Relaxed point defects in BiTa7O19 (P-6c2)

Each is one defect in a periodic cell, named by the atoms that it adds and removes. Nearby atoms may have rearranged, and its site needn't be the most stable one. Unless it was free, the lattice is the bulk crystal's, which may come from another functional.

One interstitial Be atom (BeBi6O114Ta42, charge +2), loosely relaxed in r2SCAN:
163
Lattice="9.3392 5.392 0 0 10.784 0 0 0 20.0554" pbc="T T T"
Ta 3.099 8.965 0.009
O 1.637 3.816 1.119
O 5.194 4.892 1.131
O 2.524 7.439 1.135
O 4.733 9.2 1.14
O 8.328 10.204 1.148
O 5.522 12.894 1.129
O 7.86 14.609 1.128
O 8.785 7.427 1.168
O 2.086 10.262 1.153
O 3.122 5.392 2.654
O 0.044 10.736 2.748
O 6.228 10.732 2.653
O 1.667 1.842 3.023
O 0.659 8.281 3.046
Ta 5.509 12.556 3.033
Ta 1.943 3.805 3.095
Ta 5.125 5.254 3.062
O 0.792 5.719 3.086
O 6.971 5.901 3.077
Ta 8.451 7.149 3.133
Ta 2.228 7.164 3.129
O 7.012 8.548 3.102
Ta 5.065 9.119 3.131
Ta 8.198 10.53 3.125
Ta 2.088 10.755 3.122
O 3.968 11.251 3.063
O 7.676 12.51 3.104
Ta 8.262 14.473 3.116
O 4.69 7.18 3.161
O 6.271 14.394 3.217
O 3.924 3.193 3.329
O 3.061 8.982 3.31
O 0.005 3.531 3.419
Be 4.24 3.327 5.007
O 2.148 4.016 5.007
O 4.81 4.906 5.01
O 2.454 6.947 5.012
O 8.724 6.897 5.005
O 5.147 9.485 5.009
O 7.858 10.539 5.006
O 1.771 10.6 5.008
O 5.327 12.731 5.008
O 8.267 14.768 5.006
O 0.007 3.533 6.592
O 3.918 3.188 6.687
O 3.058 8.978 6.709
O 6.263 14.398 6.803
Ta 1.945 3.808 6.92
O 0.784 5.717 6.931
O 6.983 5.894 6.932
Ta 2.207 7.167 6.897
O 4.713 7.185 6.858
Ta 8.462 7.15 6.879
O 7.021 8.557 6.912
Ta 5.064 9.122 6.883
Ta 8.19 10.525 6.884
Ta 2.089 10.755 6.893
O 3.97 11.247 6.949
O 7.661 12.512 6.9
Ta 8.248 14.485 6.898
O 1.659 1.842 6.99
Ta 5.127 5.265 6.957
O 0.643 8.279 6.977
Ta 5.509 12.556 6.978
O 0.047 10.735 7.263
O 3.121 5.399 7.356
O 6.226 10.731 7.379
O 8.786 7.428 8.846
O 1.636 3.817 8.895
O 5.195 4.901 8.885
O 2.521 7.442 8.881
O 4.733 9.202 8.88
O 8.33 10.211 8.871
O 2.087 10.266 8.865
O 5.519 12.896 8.887
O 7.855 14.612 8.887
Ta 0.007 3.569 10.019
Ta 3.097 8.968 10.008
Bi 0.022 10.767 10.045
Bi 3.103 5.399 10.106
Bi 6.211 10.701 10.107
Ta 6.241 14.385 10.052
O 7.692 9.214 11.143
O 6.804 12.848 11.139
O 0.568 2.036 11.161
O 4.612 3.872 11.166
O 1.021 4.85 11.16
O 7.255 4.883 11.158
O 3.681 7.444 11.168
O 1.491 9.243 11.155
O 4.155 10.229 11.154
O 3.102 5.386 12.686
O 6.219 10.774 12.651
O 9.335 16.164 12.695
O 2.345 3.113 13.099
O 5.459 5.872 13.108
O 1.508 7.175 13.096
O 7.753 7.186 13.113
O 5.442 8.534 13.115
O 8.547 11.227 13.099
O 2.358 11.254 13.092
O 4.673 12.569 13.1
O 8.551 13.898 13.091
Ta 0.877 1.783 13.158
Ta 4.226 3.716 13.162
Ta 1.1 5.238 13.161
Ta 7.338 5.247 13.162
Ta 3.986 7.186 13.165
Ta 1.102 9.1 13.158
Ta 7.349 9.117 13.161
Ta 4.224 10.616 13.158
Ta 7.074 12.578 13.155
O 6.22 3.597 13.363
O 3.098 8.976 13.369
O 9.338 8.971 13.358
O 0.639 1.555 15.035
O 4.148 4.048 15.037
O 1.424 5.148 15.036
O 7.666 5.149 15.035
O 3.726 6.945 15.038
O 1.026 9.424 15.037
O 7.26 9.451 15.034
O 4.555 10.548 15.035
O 6.859 12.345 15.035
O 0.005 3.582 16.713
O 6.218 3.598 16.71
O 3.101 8.971 16.706
Ta 0.874 1.781 16.913
Ta 4.222 3.712 16.912
Ta 1.101 5.245 16.912
Ta 7.346 5.242 16.906
Ta 3.999 7.183 16.909
Ta 1.106 9.102 16.914
Ta 7.356 9.119 16.906
Ta 4.225 10.613 16.91
Ta 7.073 12.579 16.914
O 2.349 3.105 16.976
O 5.471 5.878 16.965
O 1.498 7.177 16.979
O 7.767 7.187 16.958
O 5.449 8.535 16.956
O 2.357 11.247 16.976
O 8.545 11.228 16.97
O 4.676 12.566 16.973
O 8.547 13.906 16.981
O 3.105 5.387 17.381
O -0.001 10.771 17.38
O 6.221 10.774 17.421
O 0.573 2.038 18.911
O 4.615 3.874 18.905
O 1.022 4.854 18.911
O 7.256 4.882 18.916
O 3.686 7.443 18.904
O 1.494 9.243 18.919
O 7.697 9.219 18.926
O 4.159 10.228 18.918
O 6.804 12.846 18.933
Bi 6.21 10.707 19.949
Ta 0.008 3.566 20.048
Ta 6.244 3.606 20.018
Bi 3.102 5.399 19.97
Bi 0.024 10.763 20.031

One interstitial Be atom (BeBi6O114Ta42), loosely relaxed in r2SCAN:
163
Lattice="9.3392 5.392 0 0 10.784 0 0 0 20.0554" pbc="T T T"
Ta 0 3.573 0
Ta 3.093 8.967 0.009
O 1.643 3.828 1.106
O 5.175 4.909 1.109
O 2.511 7.43 1.118
O 4.739 9.205 1.12
O 8.318 10.223 1.119
O 2.089 10.271 1.149
O 5.514 12.897 1.112
O 7.856 14.618 1.125
O 8.778 7.432 1.161
O 6.219 10.739 2.641
O 3.118 5.394 2.663
O 0.033 10.741 2.746
O 1.663 1.85 3.035
O 0.651 8.292 3.046
Ta 5.506 12.561 3.042
Ta 1.929 3.819 3.111
Ta 5.118 5.264 3.064
O 0.778 5.725 3.063
O 6.962 5.911 3.087
Ta 2.218 7.166 3.131
O 4.687 7.191 3.148
Ta 8.439 7.151 3.138
O 7.004 8.561 3.104
Ta 5.051 9.13 3.131
Ta 8.185 10.529 3.129
Ta 2.08 10.762 3.126
O 3.966 11.253 3.084
O 7.67 12.518 3.081
Ta 8.249 14.472 3.116
O 6.257 3.62 3.188
O 3.052 8.981 3.293
O 3.912 3.194 3.378
O 9.332 8.926 3.397
Be 4.298 3.336 5.011
O 2.078 4.064 5.01
O 4.832 4.918 5.018
O 2.426 6.939 5.014
O 8.717 6.9 5.009
O 5.148 9.457 5.012
O 1.777 10.584 5.011
O 7.897 10.597 5.012
O 5.379 12.725 5.011
O 8.239 14.759 5.01
O 3.896 3.168 6.643
O 9.337 8.936 6.617
O 3.06 8.976 6.731
O 6.247 3.62 6.837
Ta 1.936 3.816 6.914
O 6.989 5.897 6.936
Ta 2.206 7.168 6.896
O 4.717 7.196 6.876
Ta 8.468 7.156 6.882
O 7.015 8.56 6.922
Ta 5.064 9.131 6.893
Ta 8.187 10.536 6.895
Ta 2.08 10.751 6.896
O 3.959 11.254 6.943
O 7.671 12.525 6.939
Ta 8.237 14.484 6.904
O 1.633 1.843 6.983
Ta 5.133 5.282 6.962
O 0.777 5.731 6.965
O 0.651 8.304 6.975
Ta 5.498 12.563 6.984
O 3.125 5.396 7.349
O 0.038 10.738 7.284
O 6.22 10.743 7.383
O 1.645 3.829 8.912
O 5.181 4.917 8.917
O 2.518 7.431 8.902
O 8.783 7.434 8.864
O 4.743 9.205 8.904
O 8.323 10.227 8.905
O 2.092 10.271 8.877
O 5.511 12.9 8.911
O 7.856 14.619 8.899
Ta 0.003 3.575 10.023
Ta 3.097 8.966 10.014
Bi 0.015 10.77 10.024
Ta 6.228 3.605 10.055
Bi 3.102 5.405 10.081
Bi 6.216 10.708 10.099
O 6.809 12.851 11.148
O 0.571 2.038 11.17
O 4.607 3.859 11.18
O 1.017 4.853 11.175
O 7.253 4.887 11.164
O 3.691 7.448 11.177
O 1.486 9.24 11.158
O 7.687 9.211 11.156
O 4.148 10.232 11.165
O 3.102 5.386 12.704
O 6.218 10.774 12.666
O 9.335 16.164 12.706
O 2.342 3.11 13.108
O 5.464 5.873 13.112
O 1.503 7.178 13.1
O 7.76 7.184 13.121
O 5.444 8.532 13.122
O 2.353 11.249 13.1
O 8.548 11.233 13.104
O 4.669 12.567 13.11
O 8.546 13.908 13.098
Ta 0.869 1.783 13.16
Ta 4.22 3.715 13.164
Ta 1.101 5.242 13.162
Ta 7.343 5.239 13.163
Ta 3.989 7.183 13.166
Ta 1.105 9.105 13.158
Ta 7.349 9.117 13.166
Ta 4.223 10.614 13.162
Ta 7.073 12.579 13.158
O 6.216 3.597 13.367
O 3.098 8.974 13.372
O 9.337 8.975 13.367
O 0.637 1.559 15.039
O 4.149 4.051 15.04
O 1.421 5.149 15.04
O 7.66 5.149 15.039
O 3.729 6.954 15.04
O 1.024 9.425 15.038
O 7.255 9.454 15.039
O 4.55 10.545 15.039
O 6.863 12.354 15.039
O 6.214 3.598 16.711
O 3.098 8.974 16.706
O 9.336 8.977 16.711
Ta 0.865 1.785 16.918
Ta 4.217 3.714 16.917
Ta 1.098 5.245 16.919
Ta 7.341 5.239 16.915
Ta 3.989 7.184 16.915
Ta 1.105 9.11 16.917
Ta 7.347 9.118 16.913
Ta 4.222 10.614 16.917
Ta 7.072 12.581 16.92
O 2.341 3.108 16.973
O 5.465 5.876 16.968
O 1.503 7.181 16.979
O 7.762 7.185 16.956
O 5.444 8.534 16.957
O 2.349 11.246 16.976
O 8.547 11.237 16.974
O 4.666 12.566 16.969
O 8.545 13.912 16.98
O 3.101 5.387 17.374
O 6.217 10.776 17.41
O 9.333 16.166 17.374
O 0.57 2.038 18.909
O 4.608 3.861 18.897
O 1.013 4.856 18.903
O 7.252 4.888 18.915
O 3.692 7.45 18.902
O 1.486 9.244 18.919
O 7.687 9.213 18.921
O 4.146 10.235 18.914
O 6.81 12.853 18.93
Ta 6.227 3.606 20.024
Bi 3.095 5.404 20.004
Bi 6.213 10.71 19.981
Bi 0.014 10.77 20.049

One interstitial Be atom (BeBi6O114Ta42, charge +1, atomic moments summing to 0.8 μB), loosely relaxed in r2SCAN:
163
Lattice="9.3392 5.392 0 0 10.784 0 0 0 20.0554" pbc="T T T"
Ta 3.098 8.965 0.009
O 1.644 3.819 1.107
O 5.187 4.898 1.113
O 2.519 7.435 1.121
O 4.737 9.201 1.126
O 8.328 10.213 1.13
O 2.088 10.267 1.145
O 5.524 12.892 1.116
O 7.86 14.611 1.125
O 8.785 7.428 1.162
O 6.226 10.734 2.646
O 3.121 5.393 2.653
O 0.041 10.737 2.746
O 1.668 1.847 3.019
O 0.657 8.28 3.04
Ta 5.511 12.56 3.038
Ta 1.937 3.813 3.096
Ta 5.123 5.254 3.062
O 0.789 5.716 3.074
O 6.967 5.905 3.083
Ta 8.445 7.148 3.136
Ta 2.23 7.163 3.128
O 7.009 8.55 3.099
Ta 5.059 9.123 3.129
Ta 8.194 10.528 3.127
Ta 2.088 10.762 3.122
O 3.97 11.249 3.066
O 7.674 12.511 3.096
Ta 8.26 14.47 3.115
O 4.683 7.185 3.15
O 6.269 14.398 3.204
O 3.923 3.197 3.33
O 3.056 8.982 3.299
O 0.002 3.53 3.416
Be 4.236 3.335 5.008
O 2.147 4.012 5.008
O 4.813 4.911 5.009
O 2.44 6.939 5.011
O 8.719 6.892 5.007
O 5.147 9.464 5.009
O 1.788 10.605 5.009
O 7.88 10.569 5.008
O 5.325 12.733 5.008
O 8.264 14.758 5.007
O 0.004 3.531 6.597
O 3.919 3.193 6.686
O 3.056 8.979 6.72
O 6.265 14.398 6.812
Ta 1.939 3.814 6.922
O 0.786 5.714 6.943
O 6.979 5.896 6.932
Ta 8.455 7.147 6.879
Ta 2.216 7.166 6.894
O 4.704 7.186 6.866
O 7.016 8.553 6.917
Ta 5.062 9.121 6.887
Ta 8.191 10.526 6.886
Ta 2.09 10.761 6.895
O 3.971 11.249 6.948
O 7.669 12.513 6.916
Ta 8.252 14.478 6.9
O 1.662 1.846 6.996
Ta 5.124 5.259 6.955
O 0.649 8.279 6.98
Ta 5.511 12.559 6.977
O 0.045 10.734 7.268
O 3.122 5.398 7.359
O 6.226 10.733 7.377
O 1.644 3.82 8.908
O 5.188 4.902 8.903
O 2.521 7.436 8.894
O 8.788 7.427 8.854
O 4.738 9.202 8.892
O 8.33 10.216 8.888
O 2.091 10.269 8.873
O 5.524 12.892 8.899
O 7.858 14.614 8.892
Ta 0.004 3.57 10.019
Ta 6.237 3.603 10.048
Ta 3.098 8.966 10.008
Bi 0.023 10.769 10.036
Bi 3.106 5.399 10.092
Bi 6.212 10.706 10.099
O 7.691 9.211 11.149
O 6.807 12.847 11.144
O 0.57 2.034 11.166
O 4.612 3.863 11.174
O 1.02 4.848 11.168
O 7.256 4.882 11.161
O 3.688 7.446 11.172
O 1.491 9.24 11.158
O 4.154 10.231 11.158
O 3.104 5.385 12.694
O 6.22 10.773 12.659
O 9.337 16.162 12.702
O 2.346 3.111 13.103
O 5.462 5.871 13.109
O 1.509 7.173 13.098
O 7.754 7.184 13.114
O 5.444 8.532 13.118
O 8.549 11.226 13.101
O 2.361 11.254 13.094
O 4.675 12.567 13.104
O 8.552 13.896 13.092
Ta 0.877 1.781 13.156
Ta 4.227 3.715 13.16
Ta 1.103 5.236 13.158
Ta 7.341 5.244 13.16
Ta 3.987 7.184 13.163
Ta 1.104 9.098 13.156
Ta 7.351 9.116 13.16
Ta 4.226 10.613 13.157
Ta 7.074 12.576 13.152
O 0 3.578 13.362
O 6.222 3.596 13.366
O 3.099 8.974 13.369
O 0.638 1.553 15.035
O 4.151 4.051 15.036
O 1.425 5.145 15.036
O 7.666 5.147 15.035
O 3.727 6.948 15.037
O 1.028 9.424 15.035
O 7.26 9.451 15.034
O 4.554 10.543 15.035
O 6.86 12.346 15.034
O 0.004 3.582 16.708
O 6.217 3.598 16.706
O 3.1 8.97 16.703
Ta 0.872 1.781 16.913
Ta 4.221 3.71 16.912
Ta 1.101 5.244 16.914
Ta 7.346 5.24 16.909
Ta 3.999 7.183 16.91
Ta 1.106 9.102 16.914
Ta 7.356 9.119 16.907
Ta 4.224 10.611 16.912
Ta 7.072 12.579 16.915
O 2.348 3.103 16.972
O 5.472 5.88 16.964
O 1.497 7.177 16.977
O 7.767 7.186 16.956
O 5.449 8.535 16.954
O 2.356 11.247 16.974
O 8.545 11.227 16.969
O 4.675 12.564 16.967
O 8.547 13.906 16.978
O 3.105 5.386 17.373
O 6.22 10.774 17.413
O 9.338 16.163 17.372
O 0.573 2.035 18.906
O 4.613 3.865 18.896
O 1.019 4.851 18.902
O 7.256 4.883 18.911
O 3.691 7.447 18.898
O 1.492 9.243 18.913
O 7.694 9.215 18.919
O 4.154 10.232 18.913
O 6.807 12.848 18.926
Ta 6.237 3.605 20.022
Bi 3.103 5.399 19.984
Bi 6.212 10.71 19.965
Bi 0.024 10.767 20.039
Ta 0.005 3.569 20.052
